Relaxed structures: Rb2ScAlF4Cl4

In Rb2ScAlF4Cl4, every Rb atom was replaced by K or Cs. Each began in the structure of Rb2ScAlF4Cl4, and the atoms and the lattice relaxed within its symmetry.

Rb2ScAlF4Cl4 (I4/mmm), relaxed in HSE06 (VASP):
{"group": "I4/mmm", "cell": {"a": 5.494, "c": 16.944}, "sites": [["Al", "2b", 0, 0, 0.5], ["Cl", "4e", 0, 0, 0.146], ["Cl", "4e", 0, 0, 0.3625], ["F", "8h", 0.2356, 0.2356, 0.5], ["Rb", "4d", 0, 0.5, 0.25], ["Sc", "2a", 0, 0, 0]]}

Rb2ScAlF4Cl4 (I4/mmm), relaxed in SG4 (VASP):
{"group": "I4/mmm", "cell": {"a": 5.489, "c": 16.718}, "sites": [["Al", "2b", 0, 0, 0.5], ["Cl", "4e", 0, 0, 0.1473], ["Cl", "4e", 0, 0, 0.3614], ["F", "8h", 0.2366, 0.2366, 0.5], ["Rb", "4d", 0, 0.5, 0.25], ["Sc", "2a", 0, 0, 0]]}

K2ScAlF4Cl4 (I4/mmm), relaxed in PBEsol (Quantum ESPRESSO):
{"group": "I4/mmm", "cell": {"a": 5.429, "c": 16.254}, "sites": [["Al", "2b", 0, 0, 0.5], ["Cl", "4e", 0, 0, 0.1517], ["Cl", "4e", 0, 0, 0.3572], ["F", "8h", 0.2374, 0.2374, 0.5], ["K", "4d", 0, 0.5, 0.25], ["Sc", "2a", 0, 0, 0]]}

K2ScAlF4Cl4 (I4/mmm), relaxed in r2SCAN (VASP):
{"group": "I4/mmm", "cell": {"a": 5.436, "c": 16.43}, "sites": [["Al", "2b", 0, 0, 0.5], ["Cl", "4e", 0, 0, 0.1508], ["Cl", "4e", 0, 0, 0.358], ["F", "8h", 0.2354, 0.2354, 0.5], ["K", "4d", 0, 0.5, 0.25], ["Sc", "2a", 0, 0, 0]]}

K2ScAlF4Cl4 (I4/mmm), relaxed in SG4 (VASP):
{"group": "I4/mmm", "cell": {"a": 5.452, "c": 16.323}, "sites": [["Al", "2b", 0, 0, 0.5], ["Cl", "4e", 0, 0, 0.1513], ["Cl", "4e", 0, 0, 0.358], ["F", "8h", 0.2367, 0.2367, 0.5], ["K", "4d", 0, 0.5, 0.25], ["Sc", "2a", 0, 0, 0]]}

Cs2ScAlF4Cl4 (I4/mmm), relaxed in PBEsol (Quantum ESPRESSO):
{"group": "I4/mmm", "cell": {"a": 5.502, "c": 17.373}, "sites": [["Al", "2b", 0, 0, 0.5], ["Cl", "4e", 0, 0, 0.1413], ["Cl", "4e", 0, 0, 0.3664], ["Cs", "4d", 0, 0.5, 0.25], ["F", "8h", 0.2371, 0.2371, 0.5], ["Sc", "2a", 0, 0, 0]]}

Cs2ScAlF4Cl4 (I4/mmm), relaxed in r2SCAN (VASP):
{"group": "I4/mmm", "cell": {"a": 5.515, "c": 17.704}, "sites": [["Al", "2b", 0, 0, 0.5], ["Cl", "4e", 0, 0, 0.1392], ["Cl", "4e", 0, 0, 0.3684], ["Cs", "4d", 0, 0.5, 0.25], ["F", "8h", 0.235, 0.235, 0.5], ["Sc", "2a", 0, 0, 0]]}

Cs2ScAlF4Cl4 (I4/mmm), relaxed in SG4 (VASP):
{"group": "I4/mmm", "cell": {"a": 5.524, "c": 17.426}, "sites": [["Al", "2b", 0, 0, 0.5], ["Cl", "4e", 0, 0, 0.141], ["Cl", "4e", 0, 0, 0.367], ["Cs", "4d", 0, 0.5, 0.25], ["F", "8h", 0.2364, 0.2364, 0.5], ["Sc", "2a", 0, 0, 0]]}

Cs2ScAlF4Cl4 (I4/mmm), held on the lattice of Rb2ScAlF4Cl4, relaxed in HSE06 (VASP):
{"group": "I4/mmm", "cell": {"a": 5.494, "c": 16.944}, "sites": [["Al", "2b", 0, 0, 0.5], ["Cl", "4e", 0, 0, 0.1433], ["Cl", "4e", 0, 0, 0.3648], ["Cs", "4d", 0, 0.5, 0.25], ["F", "8h", 0.2357, 0.2357, 0.5], ["Sc", "2a", 0, 0, 0]]}

Cs2ScAlF4Cl4 (I4/mmm), held on the lattice of Rb2ScAlF4Cl4, relaxed in PBEsol (Quantum ESPRESSO):
{"group": "I4/mmm", "cell": {"a": 5.468, "c": 16.659}, "sites": [["Al", "2b", 0, 0, 0.5], ["Cl", "4e", 0, 0, 0.145], ["Cl", "4e", 0, 0, 0.3629], ["Cs", "4d", 0, 0.5, 0.25], ["F", "8h", 0.2373, 0.2373, 0.5], ["Sc", "2a", 0, 0, 0]]}

Cs2ScAlF4Cl4 (I4/mmm), held on the lattice of Rb2ScAlF4Cl4, relaxed in r2SCAN (VASP):
{"group": "I4/mmm", "cell": {"a": 5.475, "c": 16.88}, "sites": [["Al", "2b", 0, 0, 0.5], ["Cl", "4e", 0, 0, 0.1433], ["Cl", "4e", 0, 0, 0.3645], ["Cs", "4d", 0, 0.5, 0.25], ["F", "8h", 0.2354, 0.2354, 0.5], ["Sc", "2a", 0, 0, 0]]}

Cs2ScAlF4Cl4 (I4/mmm), held on the lattice of Rb2ScAlF4Cl4, relaxed in SG4 (VASP):
{"group": "I4/mmm", "cell": {"a": 5.489, "c": 16.718}, "sites": [["Al", "2b", 0, 0, 0.5], ["Cl", "4e", 0, 0, 0.1447], ["Cl", "4e", 0, 0, 0.3634], ["Cs", "4d", 0, 0.5, 0.25], ["F", "8h", 0.2366, 0.2366, 0.5], ["Sc", "2a", 0, 0, 0]]}
